Relaxed point defects in TaW7 (P4/mmm)

Each is one defect in a periodic cell, named by the atoms that it adds and removes. Nearby atoms may have rearranged, and its site needn't be the most stable one. Unless it was free, the lattice is the bulk crystal's, which may come from another functional.

One interstitial H atom (HTa2W14), relaxed in r2SCAN with the lattice free:
17
Lattice="-4.5239 -4.5148 0 -0.0021 9.0316 0 -0.0053 22.5791 -6.3752" pbc="T T T"
H -4.007 20.77 -6.368
Ta -0.034 22.547 -6.368
W -2.312 24.809 -6.368
Ta -0.045 27.102 -6.368
W -2.235 29.312 -6.368
W -2.299 18.031 -4.757
W -0.028 20.297 -4.755
W -2.295 22.553 -4.752
W -0.057 24.793 -4.708
W -2.3 11.258 -3.187
W -0.036 13.514 -3.176
W -2.301 15.774 -3.173
W -0.037 18.03 -3.185
W -0.054 11.245 -1.652
W -2.296 4.484 -1.604
W -0.025 6.749 -1.605
W -2.291 9.006 -1.609

One interstitial P atom (PTa8W56), relaxed in r2SCAN with the lattice free:
65
Lattice="9.0214 0 6.455 9.0214 0 -6.455 0 9.0214 -6.455" pbc="T T T"
W 9.006 6.769 -11.284
W 6.771 9.004 -11.284
W 9 8.998 -9.646
W 13.541 8.998 -9.646
W 9.006 6.754 -8.086
W 6.757 9.004 -8.086
W 11.27 8.947 -8.011
Ta 9.016 4.501 -6.484
W 6.76 6.757 -6.456
W 11.27 6.751 -6.457
Ta 4.503 9.014 -6.484
Ta 4.52 4.518 -6.437
Ta 8.999 8.997 -6.437
Ta 13.542 8.997 -6.437
P 11.27 2.247 -4.897
W 4.528 2.247 -4.839
W 8.934 2.247 -4.808
W 2.249 4.525 -4.839
W 6.771 4.511 -4.829
W 15.77 4.511 -4.829
W 11.27 4.583 -4.808
W 9.006 6.746 -4.829
W 13.534 6.746 -4.829
W 4.513 6.769 -4.829
W 2.249 8.931 -4.808
W 6.748 9.004 -4.829
W 11.27 8.989 -4.839
W 4.521 4.519 -3.257
W 8.998 8.996 -3.257
W 13.543 8.996 -3.257
W 6.766 2.247 -3.232
W 9 4.517 -3.191
W 13.541 4.517 -3.191
W 2.249 6.763 -3.232
W 6.76 6.757 -3.23
W 11.27 6.751 -3.232
W 15.781 6.757 -3.23
W 11.27 2.247 -2.739
W 4.574 2.247 -1.72
W 2.249 4.572 -1.72
W 11.27 8.943 -1.72
W 8.95 2.247 -1.557
W 13.591 2.247 -1.557
W 6.757 4.511 -1.631
W 15.784 4.511 -1.631
W 11.27 4.567 -1.557
W 4.513 6.754 -1.631
W 9.006 6.76 -1.631
W 13.534 6.76 -1.631
W 6.763 9.004 -1.631
W 2.249 2.247 -0.586
W 6.753 2.247 -0.002
W 15.788 2.247 -0.002
Ta 4.503 4.501 -0.029
Ta 8.999 4.518 0.018
W 6.76 6.757 -0.001
W 11.27 6.764 -0.002
Ta 9.016 9.014 -0.029
W 11.27 2.247 0.07
W 4.586 2.247 1.647
W 8.992 2.247 1.616
W 11.27 2.247 3.121
W 6.754 2.247 3.223
W 8.998 4.519 3.198
W 8.946 2.247 4.735

One interstitial S atom (STa8W56), relaxed in r2SCAN with the lattice free:
65
Lattice="-9.0325 0 -6.4508 0 9.014 6.4509 0 9.0141 -6.4508" pbc="T T T"
W -6.772 9.023 -10.782
W -6.772 6.71 -9.608
W -4.443 9.023 -9.606
W -6.772 11.336 -9.608
W -6.772 9.023 -7.997
W -6.772 2.362 -6.454
W -6.772 6.75 -6.454
Ta -4.488 9.023 -6.454
Ta -0.068 9.023 -6.454
W -6.772 11.296 -6.454
W -6.772 15.684 -6.454
W -6.772 9.023 -4.91
W -4.506 2.269 -4.791
W -6.772 4.506 -4.831
W -2.256 4.516 -4.825
W -4.501 6.755 -4.847
W -0.006 6.763 -4.791
W -2.25 9.023 -4.827
W -4.501 11.291 -4.847
W -0.006 11.283 -4.791
W -6.772 13.539 -4.831
W -2.256 13.53 -4.825
W -4.506 15.777 -4.791
W -6.772 6.71 -3.299
W -4.443 9.023 -3.302
W -6.772 11.336 -3.299
W -2.256 2.274 -3.228
W -4.506 4.516 -3.228
W -0.006 4.516 -3.228
W -2.256 6.757 -3.228
W -0.069 9.023 -3.155
W -2.256 11.289 -3.228
W -4.506 13.53 -3.228
W -6.772 9.023 -2.125
W -4.506 6.763 -1.666
W -4.506 11.283 -1.666
W -4.501 2.277 -1.609
W -6.772 4.525 -1.626
W -2.256 4.516 -1.631
W -0.01 6.755 -1.609
W -2.261 9.023 -1.63
W -0.01 11.291 -1.609
W -6.772 13.52 -1.626
W -2.256 13.53 -1.631
W -4.501 15.769 -1.609
W -2.246 2.268 -0.003
Ta -4.502 4.524 -0.003
Ta -0.01 4.507 -0.003
W -2.265 6.763 -0.003
S -6.772 9.023 -0.003
Ta -4.443 9.023 -0.003
Ta -0.024 9.023 -0.003
W -2.265 11.282 -0.003
Ta -4.502 13.521 -0.003
Ta -0.01 13.539 -0.003
W -2.246 15.777 -0.003
W -0.01 6.755 1.604
W -2.261 9.023 1.624
W -0.01 11.291 1.604
W -0.069 9.023 3.149
W -0.006 4.516 3.223
W -2.256 6.757 3.223
W -0.006 6.763 4.785
W -2.25 9.023 4.821
W -0.006 11.283 4.785

One interstitial N atom (NTa8W56), relaxed in r2SCAN with the lattice free:
65
Lattice="8.9895 0 6.423 8.9895 0 -6.423 0 8.996 -6.423" pbc="T T T"
W 8.992 6.762 -11.233
W 8.992 8.958 -9.592
W 8.992 6.732 -8.042
W 6.736 8.988 -8.031
W 11.248 8.988 -8.031
Ta 8.992 0.044 -6.426
N 8.992 2.249 -6.426
Ta 4.508 4.501 -6.426
Ta 8.992 4.454 -6.426
Ta 13.476 4.501 -6.426
W 6.752 6.73 -6.426
W 11.232 6.73 -6.426
W 2.243 6.764 -6.426
W 15.741 6.764 -6.426
Ta 4.486 8.993 -6.426
Ta 8.992 8.975 -6.426
Ta 13.498 8.993 -6.426
W 6.746 0.001 -4.783
W 11.237 0.001 -4.783
W 4.515 2.249 -4.812
W 13.469 2.249 -4.812
W 2.258 4.506 -4.821
W 6.746 4.497 -4.783
W 11.237 4.497 -4.783
W 15.725 4.506 -4.821
W 4.497 6.747 -4.805
W 8.992 6.732 -4.81
W 13.487 6.747 -4.805
W 6.736 8.988 -4.821
W 11.248 8.988 -4.821
W 8.992 2.249 -4.506
W 8.992 8.958 -3.26
W 6.718 2.249 -3.17
W 11.266 2.249 -3.17
W 4.497 4.5 -3.214
W 8.992 4.536 -3.169
W 13.487 4.5 -3.214
W 2.257 6.747 -3.214
W 6.738 6.747 -3.214
W 11.246 6.747 -3.214
W 15.727 6.747 -3.214
W 4.497 8.994 -3.214
W 13.487 8.994 -3.214
W 4.48 2.249 -1.617
W 8.992 2.249 -1.568
W 13.504 2.249 -1.617
W 2.248 4.497 -1.646
W 6.736 4.506 -1.608
W 11.248 4.506 -1.608
W 15.736 4.497 -1.646
W 4.497 6.747 -1.623
W 13.487 6.747 -1.623
W 8.992 6.762 -1.619
W 2.256 2.249 -0.003
W 6.732 2.249 -0.003
W 11.252 2.249 -0.003
W 15.728 2.249 -0.003
Ta 8.992 4.519 -0.003
W 8.992 2.249 1.562
W 6.718 2.249 3.165
W 11.266 2.249 3.165
W 8.992 4.536 3.163
W 8.992 2.249 4.5
W 6.746 0.001 4.777
W 11.237 0.001 4.777

One interstitial Cl atom (ClTa8W56), relaxed in r2SCAN with the lattice free:
65
Lattice="-9.0292 0 -6.4533 0 9.0144 6.4533 0 9.0144 -6.4533" pbc="T T T"
W -9.027 6.762 -11.247
W -9.027 11.284 -11.247
W -6.761 9.023 -10.781
W -9.025 4.516 -9.683
W -6.761 6.715 -9.613
W -4.437 9.023 -9.61
W -6.761 11.331 -9.613
W -6.761 9.023 -7.994
W -6.761 2.382 -6.456
W -6.761 6.751 -6.456
Ta -4.477 9.023 -6.456
Ta -0.068 9.023 -6.456
W -6.761 11.295 -6.456
W -6.761 15.664 -6.456
W -6.761 9.023 -4.918
W -4.495 2.269 -4.793
W -6.761 4.507 -4.833
W -2.246 4.516 -4.827
W -4.49 6.756 -4.848
W -2.239 9.023 -4.829
W -4.49 11.29 -4.848
W -6.761 13.539 -4.833
W -4.495 15.777 -4.793
W -6.761 6.715 -3.3
W -4.437 9.023 -3.302
W -6.761 11.331 -3.3
W -2.246 2.274 -3.23
W -9.025 4.516 -3.23
W -4.496 4.516 -3.23
W -2.246 6.757 -3.23
W -0.056 9.023 -3.157
W -2.246 11.289 -3.23
W -4.496 13.53 -3.23
W -6.761 9.023 -2.131
W -9.027 6.762 -1.666
W -4.495 6.762 -1.666
W -9.027 11.284 -1.666
W -4.495 11.284 -1.666
W -4.49 2.276 -1.611
W -6.761 4.525 -1.626
W -2.246 4.516 -1.632
W -0.002 6.756 -1.611
W -2.253 9.023 -1.63
W -0.002 11.29 -1.611
W -6.761 13.521 -1.626
W -2.246 13.53 -1.632
W -4.49 15.771 -1.611
W -2.237 2.27 -0.003
Ta -4.49 4.522 -0.003
Ta -0.003 4.51 -0.003
W -2.255 6.762 -0.003
Cl -6.761 9.023 -0.003
Ta -4.425 9.023 -0.003
Ta -0.016 9.023 -0.003
W -2.255 11.284 -0.003
Ta -4.49 13.524 -0.003
Ta -0.003 13.536 -0.003
W -2.237 15.776 -0.003
W -2.246 4.516 1.627
W -0.002 6.756 1.605
W -2.253 9.023 1.624
W -0.002 11.29 1.605
W -2.246 6.757 3.224
W -0.056 9.023 3.151
W -2.239 9.023 4.823

One interstitial O atom (OTa8W56), relaxed in r2SCAN with the lattice free:
65
Lattice="-8.9918 0 -6.4288 0 8.9892 6.4288 0 8.9892 -6.4288" pbc="T T T"
W -8.989 6.751 -11.22
W -8.989 11.245 -11.22
W -6.741 8.999 -10.915
W -8.99 4.503 -9.646
W -6.741 6.733 -9.604
W -4.464 8.998 -9.601
W -6.741 11.263 -9.603
W -6.741 8.998 -7.986
W -6.741 2.305 -6.432
W -6.741 6.741 -6.432
Ta -4.473 8.998 -6.432
W -6.741 11.255 -6.432
W -6.741 15.692 -6.432
W -6.741 8.998 -4.878
W -4.494 2.256 -4.791
W -6.741 4.485 -4.818
W -2.246 4.503 -4.809
W -4.484 6.743 -4.824
W -2.226 8.998 -4.816
W -4.484 11.253 -4.824
W -6.741 13.51 -4.817
W -2.246 13.492 -4.809
W -4.494 15.74 -4.791
W -6.741 6.733 -3.26
W -4.464 8.998 -3.262
W -6.741 11.263 -3.26
W -2.246 2.261 -3.217
W -8.99 4.503 -3.217
W -4.493 4.503 -3.217
W -2.246 6.745 -3.217
W -0.027 8.998 -3.173
W -2.246 11.25 -3.217
W -4.493 13.492 -3.217
W -6.741 8.999 -1.948
W -4.484 2.263 -1.611
W -6.741 4.521 -1.617
W -2.246 4.503 -1.625
W -0.007 6.743 -1.611
W -8.989 6.751 -1.644
W -4.494 6.751 -1.644
W -2.265 8.998 -1.619
W -8.989 11.245 -1.643
W -4.494 11.245 -1.643
W -0.007 11.253 -1.611
W -6.741 13.475 -1.617
W -2.246 13.492 -1.625
W -4.484 15.733 -1.611
W -2.23 2.251 -0.003
Ta -4.486 4.509 -0.003
Ta -0.005 4.498 -0.003
W -2.261 6.756 -0.003
Ta -8.963 8.998 -0.003
O -6.741 8.99 -0.003
Ta -4.52 8.998 -0.003
Ta -0.018 8.998 -0.003
W -2.261 11.24 -0.003
Ta -4.486 13.487 -0.003
Ta -0.005 13.498 -0.003
W -2.23 15.745 -0.003
W -0.007 6.743 1.605
W -2.265 8.998 1.613
W -0.007 11.253 1.605
W -2.246 6.745 3.212
W -0.027 8.998 3.167
W -2.226 8.998 4.81

One interstitial B atom (BTa8W56), relaxed in r2SCAN with the lattice free:
65
Lattice="8.9973 0 6.4267 8.9973 0 -6.4267 0 8.9973 -6.4267" pbc="T T T"
W 8.992 6.756 -11.236
W 6.759 8.99 -11.236
W 8.992 8.99 -9.62
W 13.489 8.99 -9.62
W 8.985 6.738 -8.053
W 6.74 8.983 -8.053
W 11.24 8.941 -7.995
Ta 4.505 4.503 -6.414
Ta 8.999 4.482 -6.449
W 6.742 6.739 -6.43
W 11.24 6.726 -6.428
Ta 4.485 8.996 -6.449
Ta 8.978 8.976 -6.414
Ta 13.503 8.976 -6.414
W 11.24 0.017 -4.799
W 4.512 2.241 -4.815
W 9.016 2.241 -4.799
B 11.24 2.241 -4.845
W 13.464 2.241 -4.799
W 2.243 4.509 -4.815
W 6.759 4.489 -4.81
W 11.24 4.465 -4.799
W 15.722 4.489 -4.81
W 8.992 6.722 -4.81
W 13.488 6.722 -4.81
W 4.491 6.756 -4.81
W 6.725 8.99 -4.81
W 11.24 8.969 -4.815
W 6.755 2.241 -3.22
W 4.505 4.503 -3.236
W 8.992 4.489 -3.193
W 13.489 4.489 -3.193
W 6.742 6.739 -3.217
W 11.24 6.726 -3.22
W 15.739 6.739 -3.217
W 2.243 6.753 -3.22
W 8.979 8.976 -3.236
W 13.502 8.976 -3.236
W 11.24 2.241 -2.857
W 4.538 2.241 -1.688
W 2.243 4.536 -1.688
W 11.24 8.943 -1.688
W 8.943 2.241 -1.569
W 13.538 2.241 -1.569
W 6.74 4.496 -1.626
W 11.24 4.538 -1.569
W 15.74 4.496 -1.626
W 4.498 6.738 -1.626
W 8.985 6.741 -1.626
W 13.496 6.741 -1.626
W 6.743 8.983 -1.626
W 2.243 2.241 -0.405
W 6.728 2.241 -0.001
W 11.24 2.241 0.049
W 15.753 2.241 -0.001
Ta 4.485 4.482 -0.022
Ta 8.978 4.503 0.012
W 6.742 6.739 -0.004
W 11.24 6.753 -0.001
Ta 8.999 8.996 -0.022
W 8.972 2.241 1.611
W 11.24 2.241 3.141
W 6.728 2.241 3.207
W 8.979 4.503 3.191
W 8.946 2.241 4.739

One interstitial He atom (HeTa8W56), relaxed in r2SCAN with the lattice free:
65
Lattice="-9.0091 0.0043 -6.3812 -0.0043 9.0091 6.3812 -0.0036 9.0098 -6.3822" pbc="T T T"
He -8.427 9.599 -11.231
W -6.757 6.752 -9.566
W -6.758 11.269 -9.567
W -6.757 9.012 -7.986
Ta -4.507 4.507 -6.381
W -6.756 6.762 -6.378
W -2.261 6.753 -6.382
Ta -9.011 9.016 -6.368
Ta -4.509 9.012 -6.38
W -6.761 11.265 -6.379
W -4.499 2.261 -4.772
W -6.752 4.515 -4.772
W -2.251 4.509 -4.77
W -0.003 6.75 -4.77
W -4.504 6.762 -4.77
W -6.758 9.014 -4.769
W -2.263 9.01 -4.77
W -9.013 11.269 -4.769
W -4.512 11.266 -4.772
W -6.761 13.515 -4.772
W -2.264 13.522 -4.771
W -4.505 15.763 -4.771
W -2.251 2.257 -3.192
W -4.51 4.503 -3.192
W -0.001 4.505 -3.188
W -2.266 6.748 -3.19
W -6.756 6.762 -3.192
W -9.012 9.015 -3.2
W -4.508 9.012 -3.188
W -6.761 11.265 -3.193
W -2.266 11.266 -3.185
W -4.512 13.515 -3.191
W -0.053 8.961 -3.069
W -4.504 2.253 -1.61
W -6.76 4.509 -1.61
W -2.259 4.505 -1.61
W -0.006 6.749 -1.598
W -4.508 6.755 -1.61
W -6.753 9.012 -1.612
W -2.265 9.007 -1.598
W -4.508 11.263 -1.609
W -0.006 11.265 -1.605
W -6.763 13.519 -1.609
W -2.262 13.516 -1.609
W -4.511 15.765 -1.609
W -2.264 2.255 -0.006
Ta -4.508 4.505 -0.001
Ta -0.003 4.522 -0.004
W -6.759 6.75 -0.006
W -2.258 6.756 0.004
Ta -4.492 9.011 -0.004
W -6.747 11.28 -0.013
W -2.256 11.266 0.004
Ta -0.006 13.514 0.001
W -0.052 2.377 1.612
W -0.002 6.762 1.611
W -6.637 8.962 1.612
W -2.251 9.011 1.611
W -0.002 4.521 3.197
W -2.258 6.756 3.188
W -4.493 9.011 3.197
W -0.006 6.743 4.759
W -2.27 9.008 4.759
W -0.005 11.269 4.769
Ta -0.047 8.966 6.264

One interstitial F atom (FTa8W56), relaxed in r2SCAN with the lattice free:
65
Lattice="9.0003 0.0045 6.4103 9.0003 0.0046 -6.4103 0.0046 9.0271 -6.4103" pbc="T T T"
W 6.773 9.023 -11.212
W 11.232 8.952 -10.925
W 11.256 6.747 -9.579
W 8.989 9.016 -9.581
W 8.998 6.765 -8.02
W 6.764 9.022 -8.035
W 11.262 9.029 -7.978
W 6.761 2.257 -6.413
W 11.233 2.49 -6.413
Ta 8.99 4.526 -6.413
W 6.754 6.764 -6.413
W 11.261 6.779 -6.413
Ta 4.599 8.993 -6.413
Ta 9.002 9.026 -6.413
Ta 13.526 9.029 -6.413
W 4.513 2.255 -4.805
W 9.004 2.253 -4.788
W 13.529 2.278 -4.776
W 2.259 4.504 -4.796
W 6.758 4.51 -4.794
W 11.259 4.534 -4.791
W 15.762 4.515 -4.794
W 0.007 6.752 -4.794
W 4.503 6.76 -4.792
W 8.998 6.765 -4.806
W 13.522 6.773 -4.803
W 6.764 9.022 -4.791
W 11.262 9.029 -4.848
W 6.761 2.255 -3.211
W 11.257 2.263 -3.194
W 4.515 4.51 -3.212
W 9.003 4.51 -3.208
W 13.515 4.515 -3.204
W 11.256 6.747 -3.247
W 6.758 6.761 -3.209
W 15.758 6.766 -3.207
W 4.529 9.02 -3.182
W 8.989 9.016 -3.246
W 13.53 9.024 -3.234
W 11.232 8.952 -1.901
W 4.529 2.273 -1.64
W 9.006 2.257 -1.614
W 13.514 2.259 -1.611
W 2.258 4.529 -1.625
W 6.762 4.511 -1.622
W 11.259 4.509 -1.62
W 15.758 4.515 -1.622
W 4.522 6.768 -1.613
W 9.007 6.757 -1.622
W 13.503 6.765 -1.624
W 6.773 9.023 -1.614
F 2.552 0.459 -0.003
W 6.757 2.259 -0.003
W 11.26 2.261 -0.003
Ta 4.528 4.525 -0.003
Ta 8.999 4.503 -0.003
Ta 13.516 4.509 -0.003
W 11.243 6.682 -0.003
W 6.769 6.761 -0.003
Ta 8.98 9.003 -0.003
W 9.006 2.257 1.608
W 6.761 2.255 3.205
W 11.257 2.263 3.188
W 9.003 4.51 3.202
W 9.004 2.253 4.782

One interstitial C atom (CTa8W56), relaxed in r2SCAN with the lattice free:
65
Lattice="8.9911 0 6.4222 8.9911 0 -6.4222 0 9.0004 -6.4222" pbc="T T T"
W 8.993 6.763 -11.231
W 8.993 8.956 -9.587
W 8.993 6.738 -8.041
W 6.735 8.991 -8.03
W 11.252 8.991 -8.03
Ta 8.993 0.037 -6.425
W 6.763 2.25 -6.425
C 8.993 2.25 -6.425
W 11.224 2.25 -6.425
Ta 4.513 4.501 -6.425
Ta 8.993 4.464 -6.425
Ta 13.474 4.501 -6.425
W 6.751 6.733 -6.425
W 11.236 6.733 -6.425
W 2.245 6.767 -6.425
W 15.742 6.767 -6.425
Ta 8.993 8.98 -6.425
W 6.748 0.001 -4.781
W 11.239 0.001 -4.781
W 4.514 2.25 -4.81
W 13.473 2.25 -4.81
W 2.261 4.509 -4.821
W 6.748 4.499 -4.781
W 11.239 4.499 -4.781
W 15.726 4.509 -4.821
W 8.993 6.738 -4.809
W 4.498 6.75 -4.805
W 13.489 6.75 -4.805
W 6.735 8.991 -4.821
W 11.252 8.991 -4.821
W 8.993 2.25 -4.491
W 8.993 8.956 -3.264
W 6.71 2.25 -3.165
W 11.277 2.25 -3.165
W 4.498 4.504 -3.214
W 8.993 4.545 -3.164
W 13.489 4.504 -3.214
W 2.257 6.75 -3.214
W 6.738 6.75 -3.214
W 11.249 6.75 -3.214
W 15.73 6.75 -3.214
W 4.498 8.997 -3.214
W 13.489 8.997 -3.214
W 4.481 2.25 -1.618
W 8.993 2.25 -1.57
W 13.506 2.25 -1.618
W 2.248 4.499 -1.647
W 6.735 4.509 -1.607
W 11.252 4.509 -1.607
W 15.739 4.499 -1.647
W 4.498 6.75 -1.623
W 8.993 6.763 -1.619
W 13.489 6.75 -1.623
Ta 4.483 0 -0.003
Ta 13.504 0 -0.003
W 6.731 2.25 -0.003
W 11.256 2.25 -0.003
Ta 8.993 4.52 -0.003
W 8.993 2.25 1.564
W 6.71 2.25 3.16
W 11.277 2.25 3.16
W 8.993 4.545 3.159
W 8.993 2.25 4.485
W 6.748 0.001 4.775
W 11.239 0.001 4.775
